Relaxed structures: Pnma PtSi(101) on P63/mmc PtSn(10-10)

3 cells of PtSi(101) on 4 of PtSn(10-10), with [10-1] along [1-210]; the film is strained by +1.1% and +1.1% in the plane and −0.9% along its normal. The learned potential PET-MAD placed the film on the substrate, for up to three pairs of terminations. DFT then relaxed up to 6 Å on each side of the interface, with the rest of the substrate held and the rest of the film rigid, and the same atoms of each slab alone.

The interface (68 Pt, 36 Si and 32 Sn atoms), relaxed in r2SCAN+rVV10:
136
Lattice="8.2561 0 0 0 10.9326 0 0 0 38.4" pbc="T T F"
Sn 4.127 1.37 6.755
Sn 8.255 1.37 6.755
Sn 4.127 6.836 6.755
Sn 8.255 6.836 6.755
Pt 2.061 2.757 7.811
Pt 6.189 2.757 7.811
Pt 2.06 5.452 7.814
Pt 6.188 5.452 7.814
Pt 2.061 8.223 7.811
Pt 6.189 8.223 7.811
Pt 2.06 10.918 7.814
Pt 6.188 10.918 7.814
Sn 4.127 4.101 8.948
Sn 8.255 4.101 8.948
Sn 4.127 9.567 8.948
Sn 8.255 9.567 8.948
Sn 2.066 1.369 10.146
Sn 6.194 1.369 10.146
Sn 2.066 6.836 10.146
Sn 6.194 6.836 10.146
Pt 4.126 -0.001 11.325
Pt 8.254 -0.001 11.325
Pt -0.001 2.734 11.327
Pt 4.127 2.734 11.327
Pt 4.126 5.465 11.325
Pt 8.254 5.465 11.325
Pt -0.001 8.2 11.327
Pt 4.127 8.2 11.327
Sn 2.064 4.1 12.501
Sn 6.192 4.1 12.501
Sn 2.064 9.566 12.501
Sn 6.192 9.566 12.501
Sn 0 1.367 13.693
Sn 4.128 1.367 13.693
Sn 0 6.833 13.693
Sn 4.128 6.833 13.693
Pt 6.187 0.005 14.888
Pt 2.066 2.73 14.881
Pt 6.187 2.736 14.874
Pt 2.065 5.469 14.875
Pt 6.187 5.466 14.873
Pt 2.068 8.203 14.88
Pt 6.188 8.194 14.885
Pt 2.066 10.929 14.887
Sn 0.004 4.103 16.085
Sn 4.128 4.099 16.081
Sn 4.142 9.567 16.109
Sn 8.244 9.558 16.052
Sn 2.07 1.364 17.264
Sn 6.165 1.411 17.254
Sn 2.071 6.829 17.254
Sn 6.157 6.803 17.253
Pt 8.189 0.017 18.366
Pt 0.003 2.689 18.41
Pt 4.096 2.736 18.433
Pt 4.107 5.453 18.423
Pt 8.225 5.51 18.41
Pt 4.148 8.158 18.448
Pt 8.207 8.171 18.381
Pt 4.177 0.042 18.456
Sn 2.024 9.574 19.124
Sn 6.265 4.069 19.4
Sn 1.968 4.15 19.465
Sn 6.183 9.552 19.497
Pt 0.358 6.08 21.216
Pt 4.475 0.643 21.313
Pt 0.407 2.451 21.264
Pt 4.337 4.337 21.263
Si 2.781 6.179 21.34
Pt 4.445 7.831 21.297
Pt 0.318 9.723 21.329
Si 2.864 2.357 21.377
Si 2.939 9.73 21.55
Si 6.242 2.413 21.867
Si 6.225 6.093 21.859
Si 6.246 9.743 22.128
Si 0.021 4.275 22.735
Si 0.065 0.65 22.766
Si 0.048 7.861 22.76
Si 3.498 0.621 23.52
Si 3.448 4.264 23.483
Si 3.486 7.873 23.511
Pt 5.913 4.247 23.618
Pt 5.944 0.656 23.709
Pt 1.844 2.406 23.701
Pt 1.808 6.087 23.691
Pt 5.931 7.886 23.688
Pt 1.857 9.71 23.721
Pt 0.087 0.606 25.197
Pt 4.253 2.451 25.242
Pt 0.076 4.253 25.166
Pt 4.251 6.082 25.233
Pt 0.076 7.892 25.193
Pt 4.269 9.74 25.256
Si 6.691 2.453 25.371
Si 6.684 6.058 25.363
Si 6.697 9.72 25.387
Si 1.826 2.424 26.067
Si 1.826 6.069 26.067
Si 1.826 9.713 26.067
Si 3.914 0.624 26.821
Si 3.914 4.269 26.821
Si 3.914 7.913 26.821
Si 7.34 0.613 27.536
Si 7.34 4.257 27.536
Si 7.34 7.901 27.536
Pt 1.519 0.607 27.643
Pt 1.519 4.251 27.643
Pt 1.519 7.896 27.643
Pt 5.685 2.439 27.696
Pt 5.685 6.083 27.696
Pt 5.685 9.727 27.696
Pt 3.893 0.615 29.181
Pt 8.095 2.435 29.21
Pt 3.893 4.259 29.181
Pt 8.095 6.079 29.21
Pt 3.893 7.903 29.181
Pt 8.095 9.723 29.21
Si 2.312 2.436 29.432
Si 2.312 6.08 29.432
Si 2.312 9.724 29.432
Si 5.782 2.433 30.136
Si 5.782 6.077 30.136
Si 5.782 9.721 30.136
Si 7.882 0.611 31.037
Si 7.882 4.255 31.037
Si 7.882 7.899 31.037
Pt 5.483 0.61 31.54
Pt 5.483 4.254 31.54
Pt 5.483 7.899 31.54
Pt 1.437 2.435 31.571
Pt 1.437 6.079 31.571
Pt 1.437 9.723 31.571
Si 3.025 0.614 31.662
Si 3.025 4.258 31.662
Si 3.025 7.902 31.662

The strained slab of Pnma PtSi(101) alone (36 Pt and 36 Si atoms), relaxed in r2SCAN+rVV10:
72
Lattice="8.2561 0 0 0 10.9326 0 0 0 24" pbc="T T F"
Pt 4.361 0.583 6.844
Si 2.816 2.411 6.778
Pt 4.362 4.229 6.844
Si 2.815 6.055 6.778
Pt 4.361 7.875 6.844
Si 2.813 9.699 6.777
Pt 0.371 2.426 6.963
Pt 0.371 6.071 6.963
Pt 0.37 9.715 6.962
Si 6.222 2.429 7.421
Si 6.222 6.072 7.421
Si 6.221 9.717 7.421
Si 8.253 0.604 8.321
Si 8.254 4.249 8.321
Si 8.253 7.893 8.321
Si 3.524 0.594 9.007
Si 3.524 4.239 9.007
Si 3.523 7.883 9.007
Pt 5.949 0.615 9.255
Pt 1.965 2.412 9.276
Pt 5.949 4.259 9.256
Pt 1.965 6.056 9.276
Pt 5.949 7.903 9.256
Pt 1.964 9.7 9.277
Pt 0.146 0.595 10.758
Pt 4.311 2.44 10.84
Pt 0.147 4.239 10.758
Pt 4.311 6.084 10.84
Pt 0.146 7.883 10.758
Pt 4.311 9.728 10.839
Si 6.74 2.423 10.916
Si 6.74 6.067 10.916
Si 6.74 9.712 10.916
Si 1.881 2.414 11.627
Si 1.881 6.059 11.627
Si 1.881 9.703 11.627
Si 3.97 0.614 12.381
Si 3.97 4.258 12.381
Si 3.97 7.903 12.381
Si 7.396 0.603 13.095
Si 7.396 4.247 13.095
Si 7.396 7.891 13.095
Pt 1.574 0.597 13.203
Pt 1.574 4.241 13.203
Pt 1.574 7.886 13.203
Pt 5.741 2.429 13.256
Pt 5.741 6.073 13.256
Pt 5.741 9.717 13.256
Pt 3.949 0.605 14.74
Pt 3.949 4.249 14.74
Pt 3.949 7.893 14.74
Pt 8.151 2.425 14.77
Pt 8.151 6.069 14.77
Pt 8.151 9.713 14.77
Si 2.368 2.426 14.992
Si 2.368 6.07 14.992
Si 2.368 9.714 14.992
Si 5.837 2.423 15.695
Si 5.837 6.067 15.695
Si 5.837 9.711 15.695
Si 7.938 0.601 16.596
Si 7.938 4.245 16.596
Si 7.938 7.889 16.596
Pt 5.539 0.6 17.099
Pt 1.492 2.425 17.131
Pt 5.539 4.244 17.099
Pt 1.492 6.069 17.131
Pt 5.539 7.889 17.099
Pt 1.492 9.713 17.131
Si 3.08 0.604 17.222
Si 3.08 4.248 17.222
Si 3.08 7.892 17.222
